Relaxed structures: P-6m2 NbN(10-10) on I-42d CdSnP2(100)

8 cells of NbN(10-10) on 1 of CdSnP2(100), with [1-210] along [010]; the film is strained by +0.6% and +0.3% in the plane and −0.1% along its normal. The learned potential PET-MAD placed the film on the substrate, for up to three pairs of terminations. DFT then relaxed up to 6 Å on each side of the interface, with the rest of the substrate held and the rest of the film rigid, and the same atoms of each slab alone.

The interface (16 Cd, 40 N, 40 Nb, 32 P and 16 Sn atoms), relaxed in r2SCAN+rVV10:
144
Lattice="5.9115 0 0 0 11.5636 0 0 0 50.4" pbc="T T F"
P 3.879 8.161 7.452
P 2.323 9.686 7.53
Sn 3.438 0.091 8.912
Sn 0.063 8.886 8.921
Cd 3.311 6.327 9.131
Cd 5.4 2.183 9.325
P 1.642 1.321 10.32
P 4.406 4.334 10.349
P 1.308 7.211 10.378
P 4.55 10.14 10.587
Sn 2.901 2.884 11.847
Sn 5.895 5.75 11.884
Cd 2.915 8.645 11.859
Cd 0.101 0.061 11.956
P 1.478 4.336 13.312
P 4.387 1.445 13.359
P 4.48 7.227 13.359
P 1.478 10.118 13.405
Sn 2.956 0 14.836
Cd 0 2.891 14.836
Cd 2.956 5.782 14.836
Sn 0 8.673 14.836
P 1.524 1.445 16.314
P 1.431 7.227 16.314
P 4.434 10.118 16.268
P 4.434 4.336 16.361
Cd 0 0 17.792
Sn 2.956 2.891 17.792
Sn 0 5.782 17.792
Cd 2.956 8.673 17.792
P 1.478 4.336 19.224
P 4.387 1.445 19.27
P 4.48 7.227 19.27
P 1.478 10.118 19.317
Sn 2.956 0 20.748
Cd 0 2.891 20.748
Cd 2.956 5.782 20.748
Sn 0 8.673 20.748
P 1.524 1.445 22.226
P 1.431 7.227 22.226
P 4.434 10.118 22.179
P 4.434 4.336 22.272
Cd 0 0 23.704
Sn 2.956 2.891 23.704
Sn 0 5.782 23.704
Cd 2.956 8.673 23.704
P 1.478 4.336 25.135
P 4.387 1.445 25.181
P 4.48 7.227 25.181
P 1.478 10.118 25.228
Cd 0.077 2.78 26.616
Cd 2.857 5.873 26.58
Sn 0.019 8.693 26.666
Sn 3.005 11.501 26.708
P 4.384 4.298 27.847
P 1.396 7.244 28.149
P 1.445 1.273 28.178
P 4.409 9.966 28.248
Sn 2.777 3.082 29.31
Sn 5.365 6.07 29.35
Cd 3.309 8.015 29.737
Cd 0.053 11.334 29.796
P 1.49 5.036 30.504
P 4.636 1.959 30.593
N 0.972 4.573 32.088
N 3.863 7.549 32.116
N 0.926 10.4 32.085
N 3.898 10.374 32.146
N 1.019 1.677 32.188
N 3.935 1.681 32.166
N 3.915 4.593 32.172
N 0.921 7.524 32.151
Nb 2.406 0.23 32.797
Nb 5.397 0.226 32.825
Nb 2.436 3.135 32.834
Nb 5.38 3.141 32.794
Nb 2.431 6.066 32.769
Nb 5.344 6.067 32.769
Nb 2.41 8.941 32.785
Nb 5.371 8.935 32.773
N 2.447 1.71 34.522
N 5.39 1.706 34.521
N 2.427 4.601 34.509
N 5.399 4.613 34.503
N 2.425 7.491 34.51
N 5.373 7.488 34.503
N 2.42 10.376 34.512
N 5.387 10.377 34.517
Nb 0.956 0.261 35.366
Nb 3.912 0.259 35.365
Nb 0.962 3.155 35.363
Nb 3.92 3.156 35.364
Nb 0.952 6.047 35.351
Nb 3.912 6.045 35.355
Nb 0.949 8.932 35.358
Nb 3.903 8.933 35.357
N 0.955 1.708 37.063
N 3.911 1.708 37.063
N 0.955 4.599 37.063
N 3.911 4.599 37.063
N 0.955 7.49 37.063
N 3.911 7.49 37.063
N 0.955 10.381 37.063
N 3.911 10.381 37.063
Nb 2.429 0.263 37.912
Nb 5.385 0.263 37.912
Nb 2.429 3.154 37.912
Nb 5.385 3.154 37.912
Nb 2.429 6.045 37.912
Nb 5.385 6.045 37.912
Nb 2.429 8.936 37.912
Nb 5.385 8.936 37.912
N 2.427 1.708 39.612
N 5.383 1.708 39.612
N 2.427 4.599 39.612
N 5.383 4.599 39.612
N 2.427 7.49 39.612
N 5.383 7.49 39.612
N 2.427 10.381 39.612
N 5.383 10.381 39.612
Nb 0.949 0.263 40.47
Nb 3.905 0.263 40.47
Nb 0.949 3.154 40.47
Nb 3.905 3.154 40.47
Nb 0.949 6.045 40.47
Nb 3.905 6.045 40.47
Nb 0.949 8.936 40.47
Nb 3.905 8.936 40.47
N 0.95 1.709 42.154
N 3.905 1.709 42.154
N 0.95 4.6 42.154
N 3.905 4.6 42.154
N 0.95 7.491 42.154
N 3.905 7.491 42.154
N 0.95 10.382 42.154
N 3.905 10.382 42.154
Nb 2.428 0.268 42.986
Nb 5.384 0.268 42.986
Nb 2.428 3.158 42.986
Nb 5.384 3.158 42.986
Nb 2.428 6.049 42.986
Nb 5.384 6.049 42.986
Nb 2.428 8.94 42.986
Nb 5.384 8.94 42.986

The strained slab of P-6m2 NbN(10-10) alone (40 N and 40 Nb atoms), relaxed in r2SCAN+rVV10:
80
Lattice="5.9115 0 0 0 11.5636 0 0 0 24" pbc="T T F"
N 0.951 1.67 6.599
N 3.907 1.67 6.599
N 0.951 4.561 6.599
N 3.907 4.561 6.599
N 0.951 7.452 6.599
N 3.907 7.452 6.599
N 0.951 10.342 6.599
N 3.907 10.342 6.599
Nb 2.429 0.224 7.189
Nb 5.385 0.224 7.189
Nb 2.429 3.115 7.189
Nb 5.385 3.115 7.189
Nb 2.429 6.006 7.189
Nb 5.385 6.006 7.189
Nb 2.429 8.897 7.189
Nb 5.385 8.897 7.189
N 2.429 1.67 8.952
N 5.385 1.67 8.952
N 2.429 4.56 8.952
N 5.385 4.56 8.952
N 2.429 7.451 8.952
N 5.385 7.451 8.952
N 2.429 10.342 8.952
N 5.385 10.342 8.952
Nb 0.952 0.224 9.794
Nb 3.907 0.224 9.794
Nb 0.952 3.115 9.794
Nb 3.907 3.115 9.794
Nb 0.952 6.006 9.794
Nb 3.907 6.006 9.794
Nb 0.952 8.897 9.794
Nb 3.907 8.897 9.794
N 0.952 1.669 11.504
N 3.908 1.669 11.504
N 0.952 4.56 11.504
N 3.908 4.56 11.504
N 0.952 7.451 11.504
N 3.908 7.451 11.504
N 0.952 10.342 11.504
N 3.908 10.342 11.504
Nb 2.426 0.224 12.353
Nb 5.382 0.224 12.353
Nb 2.426 3.115 12.353
Nb 5.382 3.115 12.353
Nb 2.426 6.006 12.353
Nb 5.382 6.006 12.353
Nb 2.426 8.897 12.353
Nb 5.382 8.897 12.353
N 2.424 1.67 14.053
N 5.38 1.67 14.053
N 2.424 4.561 14.053
N 5.38 4.561 14.053
N 2.424 7.451 14.053
N 5.38 7.451 14.053
N 2.424 10.342 14.053
N 5.38 10.342 14.053
Nb 0.946 0.225 14.911
Nb 3.902 0.225 14.911
Nb 0.946 3.115 14.911
Nb 3.902 3.115 14.911
Nb 0.946 6.006 14.911
Nb 3.902 6.006 14.911
Nb 0.946 8.897 14.911
Nb 3.902 8.897 14.911
N 0.947 1.67 16.595
N 3.902 1.67 16.595
N 0.947 4.561 16.595
N 3.902 4.561 16.595
N 0.947 7.452 16.595
N 3.902 7.452 16.595
N 0.947 10.343 16.595
N 3.902 10.343 16.595
Nb 2.425 0.229 17.427
Nb 5.381 0.229 17.427
Nb 2.425 3.12 17.427
Nb 5.381 3.12 17.427
Nb 2.425 6.011 17.427
Nb 5.381 6.011 17.427
Nb 2.425 8.901 17.427
Nb 5.381 8.901 17.427
